Relaxed structures: I4/mmm Sm2O2Te(101) on Pnma SrZnO2(001)

3 cells of Sm2O2Te(101) on 4 of SrZnO2(001), with [13-1] along [1-20]; the film is strained by +0.3% and −3.3% in the plane and +1.6% along its normal. The learned potential PET-MAD placed the film on the substrate, for up to three pairs of terminations. DFT then relaxed up to 6 Å on each side of the interface, with the rest of the substrate held and the rest of the film rigid, and the same atoms of each slab alone.

The interface (94 O, 30 Sm, 32 Sr, 15 Te and 32 Zn atoms), relaxed in r2SCAN+rVV10:
203
Lattice="6.6658 5.7911 0 -6.6658 5.7911 0 0 0 53.76" pbc="T T F"
O -4.165 4.408 6.713
O -0.833 4.408 6.713
O 2.5 4.408 6.713
O -0.833 10.199 6.713
Zn -2.499 3.937 7.411
Zn 0.834 3.937 7.411
Zn 4.167 3.937 7.411
Zn 0.834 9.729 7.411
Sr -0.833 0.884 7.666
Sr -4.166 6.675 7.666
Sr -0.833 6.675 7.666
Sr 2.5 6.675 7.666
O -2.501 2.442 8.712
O 0.832 2.442 8.712
O -2.501 8.233 8.712
O 0.832 8.233 8.712
O -5.834 5.423 9.036
O -2.501 5.423 9.036
O 0.832 5.423 9.036
O 4.164 5.423 9.036
Sr -4.166 3.903 10.15
Sr -0.833 3.903 10.15
Sr 2.5 3.903 10.15
Sr -0.833 9.694 10.15
Zn 0.834 1.105 10.274
Zn -2.499 6.896 10.274
Zn 0.834 6.896 10.274
Zn 4.167 6.896 10.274
O -0.832 1.493 11.25
O -4.165 7.284 11.25
O -0.832 7.284 11.25
O 2.501 7.284 11.25
O -2.5 4.286 12.137
O 0.833 4.286 12.137
O 4.166 4.286 12.137
O 0.833 10.077 12.137
Sr 0.833 1.783 13.169
Zn -4.166 4.606 13.154
Zn -0.833 4.606 13.154
Zn 2.5 4.606 13.154
Sr -2.5 7.574 13.169
Sr 0.833 7.574 13.169
Sr 4.166 7.574 13.169
Zn -0.833 10.398 13.154
O -4.166 6.081 14.424
O -0.833 6.081 14.424
O 2.5 6.081 14.424
O 5.833 6.081 14.424
O -0.833 3.185 14.596
O 2.5 3.185 14.596
O -0.833 8.976 14.596
O 2.5 8.976 14.596
Zn -0.833 1.711 15.866
Sr -2.5 4.679 15.851
Sr 0.833 4.679 15.851
Sr 4.166 4.679 15.851
Zn -4.166 7.502 15.866
Zn -0.833 7.502 15.866
Zn 2.5 7.502 15.866
Sr 0.833 10.47 15.851
O 0.833 1.391 16.883
O -2.5 7.182 16.883
O 0.833 7.182 16.883
O 4.166 7.182 16.883
O -4.166 4.4 17.796
O -0.833 4.4 17.796
O 2.5 4.4 17.796
O -0.833 10.191 17.796
Sr -0.833 1.112 18.828
Zn -2.5 4.08 18.813
Zn 0.833 4.08 18.813
Zn 4.166 4.08 18.813
Sr -4.166 6.903 18.828
Sr -0.833 6.903 18.828
Sr 2.5 6.903 18.828
Zn 0.833 9.871 18.813
O -2.5 2.606 20.083
O 0.833 2.606 20.083
O -2.5 8.397 20.083
O 0.833 8.397 20.083
O -5.833 5.501 20.255
O -2.5 5.501 20.255
O 0.833 5.501 20.255
O 4.166 5.501 20.255
Zn 0.833 1.185 21.525
Sr -4.166 4.008 21.51
Sr -0.833 4.008 21.51
Sr 2.5 4.008 21.51
Zn -2.5 6.976 21.525
Zn 0.833 6.976 21.525
Zn 4.166 6.976 21.525
Sr -0.833 9.799 21.51
O -0.833 1.505 22.542
O -4.166 7.296 22.542
O -0.833 7.296 22.542
O 2.5 7.296 22.542
O -2.468 4.298 23.423
O 4.168 4.271 23.445
O 0.84 4.264 23.467
O 0.774 10.099 23.45
Zn 2.522 4.579 24.448
Zn -4.172 4.681 24.369
Sr 0.815 1.8 24.518
Zn -0.829 4.632 24.476
Sr -2.497 7.595 24.507
Sr 0.791 7.644 24.457
Sr 4.204 7.617 24.45
Zn -0.879 10.426 24.526
O -4.202 6.099 25.648
O 2.513 6.106 25.64
O -0.813 6.13 25.711
O 2.507 9.033 25.723
O 5.799 6.112 25.803
O -0.732 3.228 25.979
O 2.501 3.287 26.024
O -0.971 9.027 26.001
Zn 2.533 7.543 26.941
Sr 0.85 4.923 27.028
Sr -2.526 4.531 27.145
Zn -4.136 7.474 27.107
Sr 0.859 10.317 27.132
Zn -0.757 1.739 27.333
Sr 4.143 4.872 27.25
Zn -1 7.509 27.331
O 0.839 7.715 27.909
O 4.108 7.611 28.05
O 0.928 1.232 28.145
O -2.614 6.808 28.075
O 2.431 5.471 28.849
O -4.072 4.191 28.988
Sm 2.306 7.855 29.69
Sm -4.365 6.244 29.88
Sm 1.865 4.048 30.348
O -3.424 8.193 30.386
Te -0.204 10.021 31.222
Te -0.258 6.131 31.327
Te -0.326 2.189 31.354
O 2.938 8.002 32.015
O -3.728 6.006 32.116
O 2.895 4.365 32.255
Sm -2.639 8.084 32.431
Sm -2.591 4.153 32.638
Sm 4.125 6.154 32.756
Sm -5.403 6.106 33.708
Sm 1.197 8.056 33.691
Sm 1.187 4.217 33.819
O 2.351 2.271 34.09
O -4.293 4.154 34.126
O 2.343 6.174 34.175
Te -1.315 2.31 35.085
Te -1.315 6.171 35.085
Te -1.315 10.032 35.085
O 1.688 4.219 36.039
O -4.978 6.149 36.039
O 1.688 8.08 36.039
Sm -3.905 4.111 36.423
Sm 2.76 6.042 36.423
Sm -3.905 7.972 36.423
Sm 0.075 0.515 37.615
Sm 0.075 4.376 37.615
Sm 0.075 8.237 37.615
O 1.146 2.338 37.997
O 1.146 6.199 37.997
O 1.146 10.06 37.997
Te -2.517 2.31 38.951
Te 4.149 4.241 38.951
Te -2.517 6.171 38.951
O 0.485 4.219 39.905
O -6.181 6.149 39.905
O 0.485 8.08 39.905
Sm 1.558 2.181 40.289
Sm 1.558 6.042 40.289
Sm 1.558 9.902 40.289
Sm -1.128 4.376 41.481
Sm 5.538 6.306 41.481
Sm -1.128 8.237 41.481
O -0.057 2.338 41.863
O -0.057 6.199 41.863
O -0.057 10.06 41.863
Te 2.946 4.241 42.817
Te -3.72 6.171 42.817
Te 2.946 8.101 42.817
O -0.702 4.293 43.689
O 5.964 6.223 43.689
O -0.702 8.153 43.689
Sm 0.415 2.366 43.997
Sm 0.415 6.226 43.997
Sm 0.415 10.087 43.997
Sm -2.317 4.292 45.3
Sm 4.349 6.222 45.3
Sm -2.317 8.152 45.3
O -1.254 2.363 45.507
O -1.254 6.224 45.507
O -1.254 10.085 45.507
Te 1.832 4.309 46.487
Te -4.834 6.239 46.487
Te 1.832 8.169 46.487
Sm -0.526 2.364 47.477
O -1.511 4.294 47.478
Sm -0.526 6.225 47.477
O 5.155 6.224 47.478
O -1.511 8.155 47.478
Sm -0.526 10.085 47.477

The strained slab of I4/mmm Sm2O2Te(101) alone (30 O, 30 Sm and 15 Te atoms), relaxed in r2SCAN+rVV10:
75
Lattice="6.6658 5.7911 0 -6.6658 5.7911 0 0 0 30.24" pbc="T T F"
O -3.531 4.173 6.39
Sm 2.074 4.173 6.371
Sm -4.592 6.103 6.371
O 3.135 6.103 6.39
O -3.531 8.034 6.39
Sm 2.074 8.033 6.371
Te -0.272 2.24 7.442
Te -0.272 6.101 7.442
Te -0.272 9.961 7.442
O 2.794 4.174 8.405
O -3.872 6.104 8.405
O 2.794 8.034 8.405
Sm -2.726 4.174 8.64
Sm 3.94 6.105 8.64
Sm -2.726 8.035 8.64
Sm 1.104 4.172 9.98
Sm -5.562 6.102 9.98
Sm 1.104 8.033 9.98
O 2.283 2.244 10.305
O -4.383 4.174 10.305
O 2.283 6.104 10.305
Te -1.37 2.287 11.253
Te -1.37 6.148 11.253
Te -1.37 10.009 11.253
O 1.632 4.196 12.207
O -5.034 6.126 12.207
O 1.632 8.057 12.207
Sm -3.961 4.088 12.591
Sm 2.705 6.019 12.591
Sm -3.961 7.949 12.591
Sm 0.019 0.492 13.783
Sm 0.019 4.353 13.783
Sm 0.019 8.214 13.783
O 1.09 2.316 14.165
O 1.09 6.176 14.165
O 1.09 10.037 14.165
Te -2.573 2.287 15.119
Te 4.093 4.218 15.119
Te -2.573 6.148 15.119
O 0.43 4.196 16.073
O -6.236 6.126 16.073
O 0.43 8.057 16.073
Sm 1.502 2.158 16.457
Sm 1.502 6.019 16.457
Sm 1.502 9.879 16.457
Sm -1.183 4.353 17.649
Sm 5.482 6.283 17.649
Sm -1.183 8.214 17.649
O -0.112 2.316 18.031
O -0.112 6.176 18.031
O -0.112 10.037 18.031
Te 2.89 4.218 18.985
Te -3.776 6.148 18.985
Te 2.89 8.078 18.985
O -0.758 4.27 19.857
O 5.908 6.2 19.857
O -0.757 8.13 19.857
Sm 0.359 2.343 20.165
Sm 0.359 6.204 20.165
Sm 0.359 10.064 20.165
Sm -2.373 4.269 21.468
Sm 4.293 6.199 21.468
Sm -2.373 8.13 21.468
O -1.31 2.341 21.675
O -1.31 6.201 21.675
O -1.31 10.062 21.675
Te 1.776 4.286 22.655
Te -4.89 6.216 22.655
Te 1.776 8.146 22.655
Sm -0.581 2.341 23.644
O -1.567 4.271 23.645
Sm -0.581 6.202 23.644
O 5.099 6.201 23.645
O -1.567 8.132 23.645
Sm -0.582 10.063 23.644
